Relaxed structures from a DFT study of one Bi atom on free-standing pristine monolayer 1H-TaS2

They can include metastable forms and reference structures, such as a clean host or a free molecule. Learned potentials proposed many of the starting structures, and made any amorphous part.

A slab (1 Bi, 32 S and 16 Ta atoms), relaxed in rev-vdW-DF2:
49
Lattice="13.3021 0 0 -6.6511 11.52 0 0 0 17" pbc="T T F"
S 4.985 0.956 6.121
S 8.296 0.97 6.132
S 11.639 0.96 6.119
S 0.004 3.834 6.118
S 3.321 3.843 6.139
S 6.65 3.841 6.1
S 9.958 3.851 6.132
S -1.675 6.726 6.146
S 1.669 6.716 6.134
S 4.984 6.723 6.14
S 8.315 6.725 6.121
S -0.011 9.608 6.145
S 3.333 9.599 6.118
S 1.658 0.942 6.222
S -3.35 9.614 6.201
S 6.664 9.613 6.221
Ta -0.066 1.934 7.703
Ta 3.39 1.924 7.706
Ta 9.977 1.921 7.69
Ta 6.64 1.953 7.694
Ta -1.661 4.761 7.683
Ta 1.649 4.782 7.697
Ta 5.027 4.776 7.687
Ta 8.28 4.792 7.694
Ta -3.358 7.65 7.709
Ta 6.68 7.624 7.707
Ta 0.01 7.675 7.694
Ta 3.333 7.701 7.697
Ta -1.652 10.603 7.708
Ta 1.697 10.576 7.683
Ta 4.944 10.61 7.703
Ta -4.979 10.554 7.78
S 8.3 0.974 9.247
S 9.958 3.845 9.248
S -1.659 6.698 9.246
S 0.021 9.608 9.247
S 5.018 0.976 9.292
S 11.61 0.977 9.288
S 1.661 1.112 9.285
S 6.653 3.839 9.283
S -0.013 3.855 9.273
S 3.335 3.864 9.255
S 1.668 6.717 9.259
S 4.972 6.7 9.255
S 8.315 6.686 9.293
S -3.188 9.521 9.304
S 6.518 9.526 9.286
S 3.306 9.605 9.273
Bi -5.002 10.569 10.9

A slab (1 Bi, 32 S and 16 Ta atoms), relaxed in rev-vdW-DF2:
49
Lattice="13.3021 0 0 -6.6511 11.52 0 0 0 17" pbc="T T F"
S 1.689 0.98 6.121
S 5.016 0.984 6.107
S 8.337 0.981 6.131
S 0.028 3.855 6.122
S 3.357 3.86 6.112
S 6.675 3.859 6.102
S 10.002 3.86 6.14
S -1.64 6.741 6.148
S 1.697 6.741 6.128
S 5.014 6.741 6.121
S 8.344 6.739 6.123
S -3.297 9.617 6.119
S 0.028 9.623 6.141
S 11.671 0.955 6.209
S 3.377 9.63 6.203
S 6.656 9.634 6.218
Ta 0.084 1.947 7.702
Ta 3.372 1.946 7.686
Ta 9.964 1.93 7.704
Ta 6.649 1.962 7.687
Ta -1.615 4.792 7.695
Ta 1.717 4.797 7.681
Ta 5.026 4.798 7.686
Ta 8.3 4.805 7.681
Ta 6.672 7.639 7.697
Ta -3.324 7.718 7.696
Ta 0.059 7.697 7.695
Ta 3.38 7.657 7.703
Ta -4.908 10.615 7.697
Ta -1.647 10.619 7.681
Ta 1.684 10.618 7.704
Ta 5.006 10.582 7.781
S 9.986 3.883 9.248
S -1.639 6.741 9.243
S -0.001 9.626 9.246
S 1.72 0.995 9.276
S 5.015 0.989 9.263
S 8.307 0.999 9.274
S 11.674 1.137 9.296
S 0.047 3.877 9.264
S 3.362 3.857 9.257
S 6.67 3.857 9.269
S 1.687 6.713 9.259
S 5.017 6.705 9.277
S 8.354 6.714 9.262
S 3.218 9.534 9.302
S 6.815 9.542 9.278
S -3.27 9.622 9.266
Bi 5.032 10.573 10.898

A slab (1 Bi, 32 S and 16 Ta atoms), relaxed in rev-vdW-DF2:
49
Lattice="13.3021 0 0 -6.6511 11.52 0 0 0 17" pbc="T T F"
S 8.269 0.948 6.145
S 11.613 0.94 6.116
S -0.033 3.82 6.118
S 6.612 3.817 6.12
S 9.925 3.831 6.132
S -1.715 6.711 6.132
S 1.633 6.694 6.117
S 4.95 6.703 6.14
S 8.278 6.7 6.1
S -3.358 9.585 6.12
S -0.046 9.585 6.145
S 3.3 9.576 6.134
S 6.613 9.583 6.138
S 1.643 0.953 6.221
S 4.93 0.954 6.2
S 3.287 3.802 6.221
Ta -0.079 1.95 7.702
Ta 6.629 1.944 7.707
Ta 9.979 1.916 7.682
Ta -1.695 4.778 7.689
Ta 1.564 4.795 7.703
Ta 5.017 4.784 7.707
Ta 8.269 4.812 7.693
Ta -0.029 7.621 7.683
Ta 3.275 7.642 7.697
Ta 6.656 7.639 7.686
Ta -3.393 7.653 7.693
Ta -4.994 10.482 7.705
Ta -1.728 10.509 7.707
Ta 1.639 10.533 7.693
Ta 4.963 10.562 7.696
Ta 3.301 1.895 7.778
S 8.301 0.948 9.245
S 9.929 3.834 9.246
S -1.715 6.705 9.246
S -0.031 9.558 9.245
S 1.498 0.867 9.284
S 5.092 0.861 9.303
S 11.586 0.945 9.273
S -0.062 3.837 9.287
S 6.647 3.836 9.292
S 3.289 3.971 9.286
S 1.615 6.715 9.274
S 4.964 6.725 9.255
S 8.282 6.699 9.282
S -3.358 9.546 9.291
S 3.298 9.577 9.258
S 6.601 9.56 9.255
Bi 3.278 1.907 10.9

A slab (32 S and 16 Ta atoms), relaxed in rev-vdW-DF2:
48
Lattice="13.3021 0 0 -6.6511 11.52 0 0 0 17" pbc="T T F"
S 1.659 0.964 6.942
S 4.992 0.961 6.927
S 8.309 0.964 6.934
S 11.633 0.963 6.931
S -0.004 3.843 6.935
S 3.321 3.844 6.94
S 6.652 3.84 6.926
S 9.971 3.842 6.933
S -1.666 6.721 6.938
S 1.659 6.722 6.934
S 4.983 6.722 6.942
S 8.314 6.717 6.927
S -3.322 9.598 6.932
S -0.003 9.602 6.937
S 3.321 9.602 6.935
S 6.645 9.601 6.942
Ta -0.011 1.921 8.499
Ta 3.344 1.912 8.499
Ta 6.646 1.927 8.5
Ta 9.974 1.922 8.5
Ta -1.672 4.795 8.5
Ta 1.658 4.803 8.5
Ta 5.005 4.789 8.5
Ta 8.306 4.8 8.5
Ta -3.339 7.679 8.5
Ta -0.003 7.682 8.5
Ta 3.32 7.684 8.5
Ta 6.667 7.669 8.5
Ta -4.976 10.552 8.5
Ta -1.668 10.571 8.499
Ta 1.661 10.569 8.5
Ta 4.983 10.568 8.499
S 1.659 0.964 10.056
S 4.991 0.961 10.072
S 8.309 0.964 10.066
S 11.634 0.963 10.068
S -0.003 3.843 10.065
S 3.321 3.843 10.059
S 6.652 3.84 10.074
S 9.971 3.842 10.067
S -1.666 6.722 10.062
S 1.659 6.722 10.066
S 4.983 6.722 10.058
S 8.314 6.717 10.073
S -3.322 9.598 10.067
S -0.003 9.602 10.062
S 3.321 9.602 10.065
S 6.645 9.601 10.058
